Relaxed structures: Cmcm BaPdS2(010) on P63/mmc GaSe(0001)

2 cells of BaPdS2(010) on 6 of GaSe(0001), with [100] along [1-100]; the film is strained by +0.6% and −4.0% in the plane and +1.4% along its normal. The learned potential PET-MAD placed the film on the substrate, for up to three pairs of terminations. DFT then relaxed up to 6 Å on each side of the interface, with the rest of the substrate held and the rest of the film rigid, and the same atoms of each slab alone.

The interface (20 Ba, 36 Ga, 20 Pd, 40 S and 36 Se atoms), relaxed in r2SCAN+rVV10:
152
Lattice="0 6.5082 0 -11.2725 0 0 0 0 64" pbc="T T F"
Se -7.516 2.173 7.758
Se -3.759 2.173 7.758
Se -0.001 2.173 7.758
Se -9.395 5.427 7.758
Se -5.637 5.427 7.758
Se -1.88 5.427 7.758
Ga -9.396 1.087 8.921
Ga -5.638 1.087 8.921
Ga -1.881 1.087 8.921
Ga -7.517 4.341 8.921
Ga -3.76 4.341 8.921
Ga -0.002 4.341 8.921
Ga -9.393 1.084 11.362
Ga -5.635 1.084 11.362
Ga -1.878 1.084 11.362
Ga -7.514 4.339 11.362
Ga -3.756 4.339 11.362
Ga 0.001 4.339 11.362
Se -7.515 2.169 12.523
Se -3.757 2.169 12.523
Se 0 2.169 12.523
Se -9.394 5.423 12.523
Se -5.636 5.423 12.523
Se -1.879 5.423 12.523
Se -9.394 1.085 15.783
Se -5.636 1.085 15.783
Se -1.879 1.085 15.783
Se -7.515 4.339 15.783
Se -3.757 4.339 15.783
Se 0 4.339 15.783
Ga -7.515 2.169 16.942
Ga -3.757 2.169 16.942
Ga 0 2.169 16.942
Ga -9.394 5.423 16.942
Ga -5.636 5.423 16.942
Ga -1.879 5.423 16.942
Ga -7.515 2.169 19.375
Ga -3.757 2.169 19.375
Ga 0 2.169 19.375
Ga -9.394 5.423 19.375
Ga -5.636 5.423 19.375
Ga -1.879 5.423 19.375
Se -9.394 1.085 20.535
Se -5.636 1.085 20.535
Se -1.879 1.085 20.535
Se -7.515 4.339 20.535
Se -3.757 4.339 20.535
Se 0 4.339 20.535
Se -7.515 2.169 23.794
Se -3.757 2.169 23.794
Se 0 2.169 23.794
Se -9.394 5.423 23.794
Se -5.636 5.423 23.794
Se -1.879 5.423 23.794
Ga -9.386 1.079 24.947
Ga -5.636 1.079 24.945
Ga -1.887 1.079 24.947
Ga 0 4.348 24.948
Ga -7.517 4.343 24.969
Ga -3.756 4.343 24.97
Ga -9.358 1.015 27.377
Ga -1.916 1.019 27.377
Ga -5.635 1.068 27.375
Ga -11.271 4.42 27.371
Ga -7.527 4.361 27.415
Ga -3.749 4.359 27.417
Se 0.001 2.173 28.4
Se -7.511 2.165 28.537
Se -3.763 2.166 28.543
Se -9.399 5.416 28.62
Se -5.638 5.426 28.592
Se -1.873 5.416 28.616
Ba -5.676 2.162 31.655
Ba -0.05 2.165 31.75
S -8.51 0.47 32.045
S -2.845 0.469 32.047
S -8.507 3.864 32.042
S -2.847 3.865 32.044
Pd -9.905 5.42 33.129
Pd -7.091 5.422 33.096
Pd -4.264 5.421 33.098
Pd -1.45 5.42 33.132
S -5.678 0.486 34.176
S -0.041 0.479 34.229
S -5.678 3.848 34.174
S -0.041 3.852 34.23
Ba -8.484 2.168 34.756
Ba -2.875 2.168 34.758
Ba -5.678 5.421 36.921
Ba -0.042 5.421 36.921
S -8.497 0.588 37.502
S -2.861 0.588 37.502
S -8.496 3.746 37.503
S -2.86 3.746 37.503
Pd -7.086 2.165 38.546
Pd -1.45 2.165 38.546
Pd -9.903 2.167 38.554
Pd -4.267 2.167 38.554
S -5.677 0.588 39.597
S -0.041 0.588 39.597
S -5.679 3.746 39.597
S -0.043 3.746 39.597
Ba -8.496 5.421 40.179
Ba -2.86 5.421 40.179
Ba -5.678 2.167 42.329
Ba -0.042 2.167 42.329
S -8.496 0.491 42.911
S -2.86 0.491 42.911
S -8.497 3.842 42.91
S -2.861 3.842 42.91
Pd -9.903 5.421 43.962
Pd -7.086 5.419 43.954
Pd -4.267 5.421 43.962
Pd -1.45 5.419 43.954
S -5.679 0.491 45.005
S -0.043 0.491 45.005
S -5.677 3.842 45.005
S -0.041 3.842 45.005
Ba -8.496 2.167 45.587
Ba -2.86 2.167 45.587
Ba -5.678 5.421 47.737
Ba -0.042 5.421 47.737
S -8.497 0.588 48.318
S -2.861 0.588 48.318
S -8.496 3.746 48.319
S -2.86 3.746 48.319
Pd -9.903 2.167 49.37
Pd -7.086 2.165 49.362
Pd -4.267 2.167 49.37
Pd -1.45 2.165 49.362
S -5.677 0.588 50.413
S -0.041 0.588 50.413
S -5.679 3.746 50.413
S -0.043 3.746 50.413
Ba -8.496 5.421 50.995
Ba -2.86 5.421 50.995
Ba -5.675 2.167 53.143
Ba -0.039 2.167 53.143
S -8.497 0.505 53.716
S -2.86 0.505 53.716
S -8.499 3.839 53.714
S -2.863 3.839 53.714
Pd -9.909 5.427 54.8
Pd -7.085 5.425 54.798
Pd -4.273 5.427 54.8
Pd -1.448 5.425 54.798
S -5.68 0.497 55.868
S -0.044 0.497 55.868
S -5.677 3.848 55.867
S -0.041 3.848 55.867
Ba -8.5 2.172 56.227
Ba -2.864 2.172 56.227

The strained slab of Cmcm BaPdS2(010) alone (20 Ba, 20 Pd and 40 S atoms), relaxed in r2SCAN+rVV10:
80
Lattice="0 6.5082 0 -11.2725 0 0 0 0 38.4" pbc="T T F"
Ba -5.683 2.17 6.941
Ba -0.049 2.172 6.941
S -8.499 0.48 7.298
S -2.863 0.481 7.298
S -8.499 3.864 7.299
S -2.861 3.865 7.298
Pd -9.906 5.426 8.363
Pd -7.092 5.426 8.362
Pd -4.269 5.426 8.362
Pd -1.455 5.428 8.362
S -5.681 0.493 9.44
S -0.044 0.494 9.44
S -5.68 3.849 9.439
S -0.045 3.851 9.439
Ba -8.498 2.169 9.998
Ba -2.864 2.171 9.999
Ba -5.68 5.423 12.163
Ba -0.044 5.423 12.163
S -8.499 0.59 12.744
S -2.863 0.59 12.744
S -8.498 3.747 12.745
S -2.861 3.747 12.745
Pd -9.905 2.169 13.796
Pd -7.088 2.167 13.788
Pd -4.269 2.169 13.796
Pd -1.451 2.167 13.788
S -5.679 0.59 14.839
S -0.043 0.59 14.839
S -5.681 3.747 14.839
S -0.045 3.747 14.839
Ba -8.498 5.423 15.421
Ba -2.862 5.423 15.421
Ba -5.68 2.168 17.571
Ba -0.044 2.168 17.571
S -8.498 0.493 18.153
S -2.861 0.493 18.153
S -8.499 3.844 18.152
S -2.863 3.844 18.152
Pd -9.905 5.423 19.204
Pd -7.088 5.421 19.196
Pd -4.269 5.423 19.204
Pd -1.451 5.421 19.196
S -5.681 0.493 20.247
S -0.045 0.493 20.247
S -5.679 3.844 20.247
S -0.043 3.844 20.247
Ba -8.498 2.169 20.829
Ba -2.862 2.169 20.829
Ba -5.68 5.423 22.979
Ba -0.044 5.423 22.979
S -8.499 0.59 23.56
S -2.863 0.59 23.56
S -8.498 3.747 23.561
S -2.861 3.747 23.561
Pd -9.905 2.169 24.612
Pd -7.088 2.167 24.604
Pd -4.269 2.169 24.612
Pd -1.451 2.167 24.604
S -5.679 0.59 25.654
S -0.043 0.59 25.654
S -5.681 3.747 25.654
S -0.045 3.747 25.654
Ba -8.498 5.423 26.237
Ba -2.862 5.423 26.237
Ba -5.677 2.169 28.385
Ba -0.041 2.169 28.385
S -8.498 0.506 28.958
S -2.862 0.506 28.958
S -8.501 3.841 28.956
S -2.865 3.841 28.956
Pd -9.911 5.428 30.042
Pd -7.087 5.427 30.04
Pd -4.275 5.428 30.042
Pd -1.45 5.427 30.04
S -5.681 0.499 31.11
S -0.045 0.499 31.11
S -5.679 3.85 31.109
S -0.043 3.85 31.109
Ba -8.502 2.174 31.469
Ba -2.866 2.174 31.469
